Relaxed structures from a DFT study of one H2O molecule in phosphosilicate glass with one P to eight Si (modelled as Si32P4O74)

They can include metastable forms, forms that only their symmetry keeps from distorting, and reference structures, such as a clean host or a free molecule. Many lattices were held, and may come from another functional. Learned potentials proposed many of the starting structures, and made any amorphous part.

A cell of the film with one added H2O (2 H, 75 O, 4 P and 32 Si atoms), relaxed in r2SCAN+rVV10:
113
Lattice="11.4814 -0.0971 -0.2241 -0.0976 11.6864 0.1578 -0.2229 0.1594 11.5289" pbc="T T T"
O 10.372 3.507 -0.11
Si 5.211 1.08 0.004
O 9.078 8.406 -0.001
Si 3.54 8.22 0.2
O 7.786 3.648 0.317
Si 11.249 2.28 0.427
Si 9.191 4.446 0.478
O 10.24 1.006 0.602
O 8.359 10.903 0.885
O 2.19 0.196 1.077
P 5.918 7.114 1.083
O 3.084 9.459 1.093
O 1.393 5.015 1.196
O 4.346 7.149 1.158
O 6.538 8.431 1.183
O 0.397 8.283 1.327
O 10.661 10.458 1.536
O 5.478 1.113 1.6
P 9.556 11.549 1.682
O 9.472 4.858 1.998
O 0.405 2.818 2.098
Si 2.614 10.616 2.099
O 6.397 6.148 2.192
P 1.414 4.033 2.266
O 2.775 3.29 2.467
Si 0.046 9.369 2.454
O 9.306 0.296 2.865
O 5.293 3.938 2.92
Si 5.022 0.513 3.039
O 1.401 10.056 3.004
O 3.831 11.028 3.044
O 10.705 8.584 3.395
Si 6.206 5.145 3.476
Si 3.987 3.241 3.573
Si 9.228 4.904 3.591
O 1.015 4.609 3.671
O 4.32 1.705 3.888
O 7.67 4.645 3.904
O 6.154 11.53 3.973
O 9.647 6.339 4.182
O 10.134 3.754 4.277
Si 10.607 7.552 4.622
O 5.467 5.862 4.725
O 3.485 4.131 4.818
Si 0.227 3.821 4.87
O 0.832 2.322 4.962
O 3.091 6.786 5.134
O 7.937 9.93 5.173
O 0.547 7.08 5.315
Si 7.007 11.247 5.288
O 7.878 0.907 5.529
Si 4.051 5.523 5.453
O 9.998 8.378 5.852
O 1.964 9.134 5.888
O 10.414 1.031 5.992
Si 1.941 7.521 6.002
O 5.901 3.268 6.063
H 6.865 3.301 6.169
Si 0.519 1.388 6.26
O 0.436 4.521 6.316
Si 8.616 9.029 6.338
O 1.215 11.692 6.282
Si 8.97 1.436 6.562
O 6.066 10.953 6.603
O 3.656 11.01 6.681
O 8.746 3.026 6.781
O 7.644 7.803 6.764
Si 2.119 10.459 6.774
H 5.523 3.474 6.93
O 3.999 5.273 7.063
O 4.79 8.776 7.136
P 4.881 10.227 7.273
O 0.879 2.285 7.588
O 2.094 7.018 7.552
O 8.978 9.963 7.595
O 8.456 5.416 7.698
Si 0.567 3.878 7.818
O 8.851 0.775 8.043
Si 7.733 6.827 8.04
Si 9.007 3.953 8.097
Si 2.916 5.765 8.195
O 1.802 10.071 8.31
O 10.618 3.966 8.37
O 11.1 11.299 8.543
O 1.81 4.613 8.552
Si 9.496 11.086 8.616
O 6.271 6.568 8.652
O 4.956 10.742 8.748
O 8.643 7.599 9.125
O 8.126 3.341 9.326
O 3.828 6.077 9.512
Si 0.942 10.79 9.468
Si 5.407 5.895 9.822
O 1.963 0.263 9.939
O 5.754 4.322 9.912
O 9.191 10.711 10.131
Si 5.217 10.197 10.262
Si 6.926 3.333 10.427
O 10.914 7.276 10.365
O 6.781 9.875 10.38
O 4.292 8.901 10.544
Si 9.313 7.345 10.558
O 0.531 9.758 10.622
O 6.198 1.914 10.694
O 8.82 5.924 11.106
O 2.02 7.662 11.113
Si 2.079 1.214 11.235
O 3.54 1.931 11.201
O 0.793 2.21 11.206
Si 8.179 9.994 11.159
O 5.919 6.525 11.252
Si 0.545 8.286 11.294
O 4.787 11.375 11.261

A cell of the film with one added H2O (2 H, 75 O, 4 P and 32 Si atoms), relaxed in r2SCAN+rVV10:
113
Lattice="11.4814 -0.0971 -0.2241 -0.0976 11.6864 0.1578 -0.2229 0.1594 11.5289" pbc="T T T"
O 10.472 3.423 -0.132
Si 5.255 1.031 0.126
O 9.011 8.321 0.064
Si 3.531 8.109 0.221
Si 11.286 2.163 0.43
O 7.911 3.555 0.386
Si 9.313 4.368 0.485
O 10.222 0.927 0.589
P 5.964 7.011 0.882
O 8.326 10.84 0.921
O 4.395 6.927 0.974
O 6.49 8.327 1.236
O 2.131 11.671 1.194
O 1.551 4.808 1.271
O 0.354 8.22 1.329
O 3.164 9.233 1.295
O 10.626 10.401 1.59
O 5.536 0.997 1.715
O 6.523 5.842 1.728
P 9.529 11.501 1.702
O 9.665 4.807 1.986
O 0.409 2.664 2.122
Si 2.625 10.473 2.161
P 1.473 3.825 2.338
Si 0.008 9.291 2.474
O 2.767 2.987 2.595
O 5.317 3.684 2.627
O 9.274 0.287 2.872
O 1.367 9.957 3.039
Si 5.05 0.396 3.137
Si 6.236 4.934 3.063
O 3.773 10.995 3.141
O 10.641 8.465 3.374
Si 4.094 3.123 3.549
Si 9.237 4.798 3.543
O 7.666 4.461 3.637
O 1.054 4.419 3.728
O 4.496 1.631 4.028
O 6.139 11.309 4.056
O 5.449 5.789 4.152
O 9.534 6.243 4.207
O 10.113 3.667 4.291
Si 10.565 7.422 4.593
O 3.775 4.105 4.754
Si 0.198 3.67 4.901
O 0.742 2.146 4.974
O 3.04 6.66 4.979
O 0.506 6.914 5.224
O 7.991 9.86 5.282
Si 4.257 5.616 5.351
Si 6.999 11.129 5.378
H 6 7.24 5.494
O 7.783 0.828 5.633
Si 1.911 7.329 5.906
O 10.07 8.285 5.855
O 1.957 8.961 5.898
O 10.351 0.851 6.051
O 5.33 6.902 6.101
Si 0.462 1.213 6.274
O 1.16 11.512 6.269
O 0.405 4.351 6.354
Si 8.727 8.951 6.404
Si 8.929 1.336 6.632
O 3.616 10.844 6.735
O 6.043 10.769 6.682
O 8.784 2.922 6.845
H 5.077 7.631 6.777
O 7.74 7.719 6.795
Si 2.06 10.286 6.784
O 3.955 5.091 6.924
O 2.078 6.82 7.45
P 4.842 10.219 7.455
O 0.885 2.101 7.585
O 4.772 8.752 7.589
O 8.713 5.368 7.713
O 9.125 9.848 7.666
Si 0.593 3.695 7.844
Si 7.823 6.678 8.034
O 8.804 0.651 8.108
Si 9.073 3.85 8.145
Si 2.937 5.57 8.075
O 1.732 9.948 8.327
O 10.676 3.761 8.454
O 1.852 4.432 8.539
O 6.356 6.204 8.467
Si 9.529 11.014 8.695
O 11.121 11.307 8.663
O 4.914 10.865 8.863
O 8.521 7.535 9.2
O 8.104 3.338 9.358
O 3.866 5.972 9.37
Si 0.985 10.759 9.508
Si 5.434 5.789 9.71
O 2.088 0.204 9.908
O 5.744 4.269 10.14
O 9.191 10.593 10.19
O 10.874 7.343 10.311
Si 5.18 10.191 10.349
O 6.741 9.831 10.416
Si 6.962 3.281 10.525
Si 9.283 7.302 10.589
O 4.198 8.932 10.565
O 0.601 9.775 10.713
O 6.245 1.854 10.811
O 6.001 6.742 10.931
O 8.908 5.841 11.116
O 1.984 7.601 11.132
O 0.832 2.05 11.234
Si 8.14 9.919 11.208
Si 2.146 1.093 11.261
O 3.577 1.864 11.322
Si 0.529 8.27 11.301
O 4.799 11.323 11.401

A cell of the film with one added H2O (2 H, 75 O, 4 P and 32 Si atoms), relaxed in r2SCAN+rVV10:
113
Lattice="11.5251 -0.2075 0.1174 -0.204 11.3472 0.2688 0.1155 0.2684 11.8634" pbc="T T T"
Si 1.604 0.412 0.282
O 1.052 5.946 0.307
O 8.981 0.125 0.408
Si 7.228 7.179 0.351
P 7.585 0.8 0.703
O 9.705 3.137 0.794
O 7.927 5.949 1.12
O 2.02 1.631 1.269
Si 3.118 2.824 1.277
O 7.333 8.512 1.287
O 1.624 10.336 1.282
O 6.439 10.987 1.393
O 2.475 4.237 1.718
Si 1.913 5.739 1.651
O 3.112 6.832 1.702
O 4.832 8.943 1.947
O 7.892 1.595 2.039
Si 6.341 9.509 2.094
Si 9.087 2.717 2.212
O 4.251 2.515 2.401
O 0.115 8.468 2.523
Si 8.415 5.647 2.623
Si 3.753 7.963 2.665
Si 1.248 9.61 2.674
O 9.842 6.337 2.78
O 8.481 4.041 2.881
O 0.894 5.947 2.867
O 10.229 2.067 3.146
Si 11.27 6.83 3.31
O 2.582 8.901 3.262
O 6.72 9.763 3.641
O 7.326 6.151 3.724
O 0.767 10.756 3.699
Si 4.65 2.892 3.916
O 4.464 7.187 3.883
O 5.467 4.276 4.005
O 5.61 1.758 4.521
O 0.891 2.665 4.451
Si 10.842 1.972 4.632
Si 6.556 5.19 4.793
O 3.293 2.934 4.851
O 11.22 6.853 4.894
O 10.88 0.449 5.163
Si 0.242 10.78 5.226
Si 6.68 9.719 5.26
P 1.914 3.217 5.5
Si 4.787 7.334 5.452
O 10.037 2.977 5.61
O 7.676 4.37 5.602
O 8.143 9.248 5.737
O 1.695 4.624 5.832
O 5.558 8.69 5.754
O 11.151 9.183 5.793
Si 6.285 1.301 5.917
O 5.715 6.077 5.858
O 6.253 11.067 6.028
O 7.777 1.865 6.17
O 3.395 7.436 6.244
O 1.516 11.166 6.184
Si 8.599 3.249 6.307
Si 11.216 7.557 6.332
H 0.482 5.368 6.512
O 1.794 2.281 6.756
O 11.244 5.711 7.006
O 1.158 7.961 6.954
O 5.33 1.853 7.111
O 9.796 7.657 7.133
Si 8.787 8.915 7.176
Si 1.72 0.709 7.257
P 2.484 7.392 7.49
O 8.846 3.705 7.836
O 9.446 10.281 7.76
H 11.284 5.649 7.973
O 0.352 0.411 8.083
O 2.955 0.401 8.227
O 2.501 6.106 8.174
O 7.626 8.472 8.205
O 2.959 8.588 8.402
Si 5.248 2.426 8.634
O 7.539 5.846 8.688
O 3.904 3.302 8.944
O 6.512 3.365 8.915
Si 10.544 10.476 8.904
Si 7.832 4.284 8.973
Si 7.232 7.332 9.247
O 11.155 8.969 9.177
O 5.63 7.467 9.455
O 5.061 1.139 9.61
Si 3.681 0.312 9.684
O 0.532 7.022 9.821
Si 2.971 8.845 10.01
Si 3.572 4.109 10.31
O 2.053 4.644 10.3
O 3.89 10.127 10.267
O 9.877 10.929 10.282
O 10.128 2.12 10.445
O 8.517 4.216 10.426
P 0.111 8.451 10.364
O 4.656 5.275 10.501
O 1.484 9.187 10.593
O 11.049 4.588 10.686
Si 0.867 5.647 10.704
Si 4.875 6.83 10.735
O 7.927 7.592 10.706
O 2.611 0.776 10.799
O 3.449 7.568 10.839
Si 9.851 3.591 11.053
Si 10.267 0.681 11.157
O 7.194 1.901 11.489
O 3.805 3.189 11.636
O 10.736 8.265 11.618
O 0.154 0.8 11.788
O 5.765 7.077 12.057

A cell of the film with one added H2O (2 H, 75 O, 4 P and 32 Si atoms), relaxed in r2SCAN+rVV10:
113
Lattice="11.5251 -0.2075 0.1174 -0.204 11.3472 0.2688 0.1155 0.2684 11.8634" pbc="T T T"
Si 1.586 0.438 0.237
O 8.963 0.126 0.363
Si 7.192 7.128 0.363
P 7.589 0.798 0.762
O 9.598 3.061 0.863
O 1.958 1.675 1.216
O 7.859 5.908 1.182
O 1.618 10.363 1.242
Si 3.081 2.85 1.294
O 7.3 8.475 1.279
Si 1.876 5.776 1.437
O 6.447 10.964 1.397
O 3.079 6.862 1.64
O 2.433 4.277 1.67
O 4.801 8.952 1.954
Si 6.323 9.483 2.086
O 7.929 1.496 2.153
Si 9.056 2.694 2.306
O 4.122 2.512 2.5
O 0.01 8.591 2.55
O 0.758 6.022 2.576
Si 3.7 7.965 2.63
Si 1.221 9.665 2.634
Si 8.349 5.644 2.691
O 9.729 6.422 2.898
O 8.459 4.036 2.965
O 10.257 2.114 3.211
Si 11.225 6.89 3.233
O 2.517 8.897 3.226
O 6.722 9.718 3.632
O 0.832 10.875 3.638
O 7.244 6.142 3.78
O 4.383 7.192 3.872
Si 4.596 2.865 3.993
O 5.46 4.221 4.064
O 0.907 2.85 4.537
O 5.545 1.696 4.556
Si 10.886 2.087 4.688
O 11.372 6.879 4.843
Si 6.487 5.189 4.859
O 3.3 2.968 4.999
O 11.001 0.552 5.202
Si 6.683 9.669 5.247
Si 0.433 10.973 5.186
Si 4.7 7.353 5.438
O 10.028 3.063 5.643
P 1.93 3.34 5.628
O 7.626 4.428 5.709
O 5.512 8.69 5.741
O 8.13 9.13 5.714
O -0.032 9.529 5.704
Si 6.306 1.263 5.915
O 5.589 6.08 5.879
O 1.764 4.736 6.011
O 6.349 11.038 6.021
O 7.783 1.892 6.119
O 1.708 11.38 6.11
O 3.284 7.526 6.208
Si 11.344 7.757 6.165
Si 8.578 3.28 6.332
O 1.735 2.386 6.867
O 9.927 7.633 6.929
O 0.999 7.436 7.027
Si 8.841 8.832 7.128
O 5.391 1.769 7.153
Si 1.774 0.793 7.266
P 2.469 7.311 7.503
O 9.508 10.217 7.655
O 8.887 3.694 7.866
H 1.218 4.918 7.949
O 0.402 0.343 8.005
O 3.003 0.467 8.226
O 2.805 6.104 8.249
O 7.776 8.358 8.222
H 11.2 4.959 8.265
O 2.697 8.616 8.352
O 0.47 4.828 8.588
Si 5.319 2.335 8.678
O 7.528 5.779 8.681
Si 10.553 10.463 8.851
O 3.988 3.214 8.994
O 6.592 3.258 8.952
Si 7.859 4.237 9.015
O 11.119 8.962 9.179
Si 7.268 7.261 9.262
O 5.669 7.458 9.414
O 5.132 1.044 9.647
Si 3.703 0.299 9.685
O 0.478 7.03 9.733
Si 2.874 8.829 9.976
O 3.828 10.088 10.2
O 9.833 11.006 10.17
O 2.096 4.453 10.321
Si 3.635 4.035 10.353
Si 0.868 5.528 10.428
P 0.064 8.399 10.36
O 10.123 2.17 10.462
O 8.523 4.239 10.47
O 4.676 5.253 10.471
O 1.424 9.157 10.638
Si 4.869 6.817 10.672
O 7.934 7.5 10.731
O 3.454 7.56 10.729
O 2.638 0.795 10.787
O 11.015 4.637 10.998
Si 10.242 0.7 11.105
Si 9.831 3.606 11.15
O 7.169 1.976 11.628
O 10.67 8.212 11.6
O 0.143 0.761 11.703
O 3.916 3.17 11.711
O 1.353 6.236 11.862
O 5.727 7.072 12.02

A cell of the film with one added H2O (2 H, 75 O, 4 P and 32 Si atoms), relaxed in r2SCAN+rVV10:
113
Lattice="11.5251 -0.2075 0.1174 -0.204 11.3472 0.2688 0.1155 0.2684 11.8634" pbc="T T T"
Si 1.632 0.374 0.293
O 1.068 5.931 0.29
O 9.005 0.056 0.363
Si 7.172 7.138 0.418
P 7.624 0.727 0.71
O 9.695 3.174 0.823
O 7.845 5.903 1.202
O 2.072 1.573 1.29
Si 3.118 2.815 1.267
O 1.645 10.278 1.263
O 7.289 8.453 1.38
O 6.483 10.936 1.451
O 2.427 4.199 1.746
Si 1.883 5.708 1.656
O 3.091 6.796 1.716
O 7.935 1.563 2.009
O 4.778 8.95 1.96
Si 9.09 2.721 2.231
Si 6.299 9.471 2.161
O 4.295 2.525 2.353
O 0.045 8.482 2.542
Si 8.349 5.618 2.704
Si 3.718 7.94 2.671
Si 1.226 9.585 2.654
O 0.83 5.949 2.845
O 8.442 4.008 2.937
O 9.77 6.332 2.873
O 10.242 2.089 3.159
Si 11.225 6.83 3.325
O 2.523 8.846 3.277
O 0.785 10.784 3.643
O 6.627 9.72 3.72
O 7.261 6.115 3.805
Si 4.649 2.811 3.903
O 4.459 7.198 3.89
O 5.444 4.202 4.064
O 5.599 1.651 4.486
O 0.869 2.866 4.453
Si 10.869 2.075 4.645
O 3.278 2.767 4.8
Si 6.477 5.156 4.87
O 11.23 6.919 4.925
O 10.988 0.537 5.16
Si 0.424 10.957 5.194
Si 6.607 9.671 5.342
P 1.986 3.353 5.454
Si 4.687 7.31 5.479
O 10.007 3.035 5.611
O 7.61 4.382 5.705
O 2.01 4.784 5.682
O 8.084 9.19 5.787
O 0.002 9.537 5.816
Si 6.277 1.274 5.912
O 5.582 6.036 5.901
O 5.492 8.638 5.851
O 7.781 1.84 6.046
O 6.217 11.022 6.125
O 1.711 11.441 6.061
O 3.23 7.479 6.166
Si 8.561 3.224 6.316
Si 11.308 7.763 6.265
O 1.742 2.484 6.759
O 9.883 7.688 7.019
O 5.344 1.909 7.083
O 0.969 7.357 7.065
Si 1.764 0.898 7.191
Si 8.808 8.89 7.193
P 2.458 7.237 7.491
O 9.488 10.27 7.71
O 0.39 0.432 7.927
O 8.822 3.634 7.855
O 2.958 0.57 8.193
O 2.863 6.059 8.232
O 7.746 8.452 8.311
O 2.699 8.572 8.316
Si 5.245 2.456 8.615
O 7.645 5.841 8.718
Si 10.618 10.5 8.826
O 7.706 0.859 8.881
O 3.881 3.312 8.919
O 6.449 3.459 8.937
Si 7.839 4.257 8.988
O 11.22 8.978 9.086
H 7.367 11.252 9.068
Si 7.287 7.293 9.314
O 5.679 7.436 9.449
Si 3.665 0.357 9.638
O 5.041 1.186 9.621
H 7.433 1.085 9.795
O 0.604 7.047 9.804
Si 2.91 8.87 9.912
O 3.863 10.145 10.064
O 1.987 4.623 10.246
O 10.03 10.942 10.242
Si 3.523 4.125 10.271
P 0.124 8.466 10.305
O 10.202 2.132 10.502
O 8.484 4.132 10.455
O 4.591 5.294 10.527
O 1.468 9.236 10.593
O 10.987 4.665 10.71
Si 0.845 5.659 10.682
Si 4.85 6.846 10.709
O 2.608 0.734 10.794
O 3.451 7.634 10.761
O 7.921 7.55 10.796
Si 9.856 3.6 11.079
Si 10.327 0.667 11.152
O 7.194 1.78 11.471
O 10.699 8.267 11.518
O 3.74 3.203 11.606
O 0.174 0.778 11.849
O 5.708 7.089 12.06

A cell of the film with one added H2O (2 H, 75 O, 4 P and 32 Si atoms), relaxed in r2SCAN+rVV10:
113
Lattice="11.5251 -0.2075 0.1174 -0.204 11.3472 0.2688 0.1155 0.2684 11.8634" pbc="T T T"
O 8.841 0.192 0.178
O 11.432 0.294 0.193
Si 1.516 0.416 0.245
O 1.082 5.959 0.28
Si 7.197 7.05 0.437
H 4.365 10.688 0.578
P 7.549 0.753 0.833
O 9.654 3.129 0.792
O 1.957 1.63 1.228
Si 3.07 2.804 1.2
O 7.864 5.814 1.228
O 1.606 10.333 1.232
O 7.323 8.353 1.423
Si 1.897 5.718 1.645
O 6.585 10.856 1.614
O 2.438 4.207 1.719
O 3.123 6.785 1.719
O 4.809 8.937 1.907
O 8.049 1.501 2.118
Si 6.351 9.363 2.223
O 4.26 2.466 2.264
Si 9.181 2.697 2.254
O 0.057 8.527 2.568
Si 1.243 9.633 2.636
Si 8.395 5.587 2.733
Si 3.739 7.946 2.655
O 0.845 5.98 2.831
O 9.782 6.372 2.887
O 8.557 3.985 2.979
O 10.385 2.095 3.131
O 2.555 8.881 3.214
Si 11.246 6.864 3.332
O 0.876 10.819 3.667
Si 4.643 2.783 3.801
O 7.29 6.055 3.833
O 6.588 9.541 3.796
O 5.404 4.201 3.922
O 4.49 7.263 3.901
O 5.661 1.681 4.395
O 0.877 2.97 4.535
Si 10.927 2.075 4.655
O 3.291 2.691 4.721
Si 6.431 5.078 4.821
O 11.271 6.929 4.934
O 11.091 0.551 5.178
Si 0.531 10.972 5.226
Si 6.562 9.612 5.415
P 2.082 3.344 5.476
Si 4.683 7.26 5.501
O 9.933 2.952 5.572
O 7.497 4.215 5.661
O 2.225 4.77 5.707
O 0.085 9.547 5.819
Si 6.208 1.248 5.861
O 5.522 5.928 5.86
O 8.068 9.267 5.863
O 5.546 8.515 5.988
O 6.045 10.99 6.069
O 1.811 11.431 6.112
O 7.737 1.704 6.159
O 3.219 7.469 6.166
Si 8.504 3.123 6.302
Si 11.343 7.785 6.27
O 1.858 2.474 6.772
O 5.259 1.951 6.982
O 9.909 7.737 7.003
O 0.975 7.352 7.093
Si 8.843 8.937 7.233
Si 1.886 0.891 7.255
P 2.468 7.256 7.51
O 9.548 10.321 7.692
O 8.802 3.584 7.823
O 0.459 0.464 7.927
O 3.047 0.58 8.279
O 2.891 6.094 8.269
O 2.712 8.602 8.315
O 7.835 8.46 8.383
Si 5.15 2.52 8.51
O 7.702 5.832 8.692
O 3.812 3.387 8.843
O 6.409 3.477 8.802
Si 10.671 10.553 8.813
Si 7.813 4.239 8.939
O 11.248 9.031 9.101
Si 7.346 7.272 9.331
O 5.068 1.28 9.539
O 5.736 7.401 9.455
Si 3.704 0.422 9.834
O 0.573 7.083 9.805
Si 2.932 8.908 9.912
O 3.864 10.177 10.11
Si 3.445 4.16 10.215
O 1.898 4.639 10.208
O 10 11.026 10.182
P 0.132 8.51 10.319
O 10.257 2.2 10.436
O 8.415 4.05 10.425
O 4.531 5.3 10.52
O 2.309 0.782 10.643
O 1.491 9.231 10.617
O 10.897 4.768 10.749
Si 0.796 5.7 10.684
Si 4.866 6.839 10.699
O 7.968 7.464 10.828
O 3.497 7.672 10.752
Si 10.277 0.734 11.105
Si 9.826 3.629 11.058
O 3.658 3.197 11.524
O 10.703 8.334 11.528
O 4.502 0.471 11.768
H 5.345 1.009 11.755
O 6.809 1.829 11.825
O 5.732 7.029 12.059

A cell of the film with one added H2O (2 H, 75 O, 4 P and 32 Si atoms), relaxed in r2SCAN+rVV10:
113
Lattice="11.5251 -0.2075 0.1174 -0.204 11.3472 0.2688 0.1155 0.2684 11.8634" pbc="T T T"
Si 1.562 0.31 0.239
O 0.984 5.889 0.237
O 8.938 0.013 0.319
Si 7.096 7.086 0.367
P 7.548 0.674 0.649
O 9.616 3.141 0.772
O 7.773 5.85 1.147
O 1.986 1.517 1.235
Si 3.028 2.762 1.208
O 1.579 10.218 1.215
O 7.211 8.399 1.332
O 6.412 10.882 1.398
Si 1.8 5.658 1.602
O 2.334 4.145 1.686
O 3.014 6.739 1.662
O 7.845 1.525 1.941
O 4.699 8.897 1.906
Si 6.221 9.418 2.11
Si 9.006 2.675 2.175
O 4.209 2.481 2.292
O -0.034 8.432 2.497
Si 3.641 7.884 2.617
Si 1.152 9.53 2.606
Si 8.27 5.568 2.652
O 0.751 5.9 2.793
O 9.69 6.282 2.826
O 8.36 3.958 2.89
O 10.155 2.034 3.1
O 2.446 8.786 3.229
Si 11.145 6.779 3.278
O 0.715 10.733 3.591
O 7.175 6.067 3.746
O 6.544 9.671 3.67
Si 4.564 2.76 3.843
O 4.385 7.143 3.834
O 5.366 4.147 4.013
O 5.505 1.591 4.423
O 0.785 2.816 4.394
Si 10.786 2.022 4.585
O 3.193 2.72 4.739
Si 6.396 5.106 4.814
O 11.151 6.864 4.877
O 10.907 0.485 5.1
Si 0.345 10.907 5.14
Si 6.521 9.622 5.291
P 1.901 3.306 5.394
Si 4.607 7.259 5.424
O 9.926 2.983 5.552
O 7.536 4.342 5.649
O 1.925 4.737 5.621
O 7.997 9.134 5.735
O 5.503 5.986 5.848
O 5.403 8.591 5.797
O -0.078 9.485 5.758
Si 6.19 1.227 5.851
O 7.693 1.797 5.969
O 1.627 11.392 6.013
O 3.147 7.421 6.108
O 6.136 10.974 6.076
Si 11.229 7.713 6.214
Si 8.479 3.175 6.254
O 1.66 2.439 6.701
O 5.259 1.872 7.018
O 0.89 7.31 7.017
O 9.805 7.641 6.97
Si 1.679 0.856 7.139
Si 8.727 8.84 7.14
P 2.379 7.185 7.436
O 9.407 10.223 7.649
O 8.74 3.577 7.795
O 0.301 0.398 7.873
O 2.871 0.526 8.142
O 2.784 6.007 8.179
O 7.669 8.404 8.263
O 2.63 8.521 8.257
Si 5.16 2.418 8.552
O 7.588 5.792 8.668
O 7.621 0.832 8.786
Si 10.531 10.462 8.769
O 3.794 3.268 8.861
O 6.361 3.426 8.873
Si 7.762 4.204 8.929
O 11.146 8.947 9.033
H 7.297 11.224 8.96
Si 7.217 7.24 9.264
O 5.608 7.372 9.395
Si 3.594 0.309 9.578
O 4.966 1.144 9.553
H 7.356 1.036 9.708
O 0.525 7.013 9.753
Si 2.844 8.825 9.85
O 3.801 10.098 9.993
Si 3.432 4.077 10.214
O 1.896 4.58 10.19
O 9.926 10.906 10.177
P 0.054 8.436 10.252
O 8.401 4.063 10.398
O 10.148 2.089 10.463
O 4.501 5.243 10.481
O 1.404 9.199 10.531
Si 0.758 5.621 10.628
O 2.547 0.673 10.747
O 10.895 4.636 10.653
Si 4.774 6.793 10.656
O 7.848 7.502 10.746
O 3.381 7.592 10.706
Si 9.78 3.557 11.027
Si 10.253 0.616 11.099
O 7.118 1.71 11.398
O 3.645 3.15 11.546
O 10.634 8.248 11.469
O 11.631 0.489 11.899
O 5.634 7.033 12.007

A cell of the film with one added H2O (2 H, 75 O, 4 P and 32 Si atoms), relaxed in r2SCAN+rVV10:
113
Lattice="11.5251 -0.2075 0.1174 -0.204 11.3472 0.2688 0.1155 0.2684 11.8634" pbc="T T T"
Si 1.597 0.36 0.317
O 1.037 5.978 0.33
Si 7.275 7.057 0.333
O 9.044 0.122 0.411
P 7.627 0.754 0.728
O 9.693 3.131 0.836
O 7.955 5.88 1.199
O 7.391 8.454 1.153
O 1.908 1.589 1.332
Si 2.983 2.813 1.334
O 1.541 10.285 1.331
O 6.514 10.918 1.436
Si 1.858 5.729 1.689
O 3.147 6.725 1.702
O 2.288 4.189 1.818
O 4.885 8.862 1.915
Si 6.417 9.395 2.025
O 7.92 1.552 2.063
Si 9.11 2.676 2.257
O 4.156 2.52 2.422
Si 3.795 7.885 2.624
Si 8.384 5.592 2.726
O 0.023 8.563 2.747
Si 1.274 9.589 2.746
O 0.847 6.048 2.889
O 8.532 3.992 2.97
O 9.761 6.376 2.972
O 10.262 2.005 3.166
O 2.606 8.806 3.211
Si 11.214 6.869 3.433
O 6.901 9.474 3.554
O 7.216 6.024 3.77
O 1.034 10.783 3.807
O 4.493 7.158 3.878
Si 4.553 2.752 3.977
O 5.373 4.13 4.172
O 5.451 1.534 4.505
O 0.759 2.909 4.569
Si 10.814 1.984 4.684
O 3.17 2.725 4.874
Si 6.464 5.093 4.887
O 11.239 6.865 5.035
O 11.04 0.452 5.185
Si 6.874 9.568 5.159
Si 0.514 10.92 5.31
Si 4.775 7.344 5.445
P 1.913 3.375 5.531
O 9.826 2.802 5.638
O 7.601 4.321 5.709
O 1.993 4.809 5.732
O 5.568 8.733 5.707
O 8.243 8.899 5.7
O 6.7 11.014 5.779
Si 6.055 1.04 5.949
O 5.659 6.083 5.906
O 0.115 9.482 5.901
O 1.93 0.116 6.005
O 3.353 7.57 6.201
O 7.494 1.795 6.305
H 4.675 10.138 6.326
Si 8.412 3.087 6.38
Si 11.398 7.71 6.365
H 3.522 11.244 6.474
O 4.472 11.054 6.615
O 1.653 2.543 6.864
O 5.175 1.958 7.071
O 1.094 7.303 7.111
O 10.013 7.632 7.184
Si 8.86 8.772 7.185
Si 1.647 0.988 7.364
P 2.587 7.242 7.52
O 9.464 10.203 7.661
O 8.792 3.526 7.894
O 0.227 0.531 7.984
O 3.048 6.069 8.234
O 7.727 8.36 8.234
O 2.795 0.633 8.401
O 2.768 8.576 8.356
Si 5.16 2.478 8.598
O 7.615 5.758 8.625
Si 10.5 10.529 8.841
O 6.409 3.418 8.937
O 3.804 3.303 8.991
Si 7.807 4.196 8.994
Si 7.295 7.202 9.247
O 11.24 9.09 9.169
O 5.697 7.376 9.443
O 5.078 1.179 9.583
Si 3.708 0.363 9.722
O 0.565 7.115 9.854
Si 2.974 8.876 9.951
O 3.924 10.151 10.063
O 1.941 4.709 10.242
O 9.766 11.007 10.177
Si 3.454 4.14 10.324
P 0.153 8.552 10.369
O 10.192 2.172 10.479
O 8.448 4.151 10.47
O 4.569 5.262 10.576
O 1.535 9.258 10.626
Si 0.792 5.716 10.724
Si 4.886 6.805 10.722
O 8.007 7.397 10.701
O 10.936 4.719 10.764
O 3.515 7.646 10.807
O 2.78 0.698 10.984
Si 10.274 0.69 11.104
Si 9.822 3.619 11.099
O 7.201 1.831 11.514
O 0.205 0.704 11.622
O 10.753 8.401 11.603
O 3.602 3.234 11.675
O 5.804 7.001 12.038
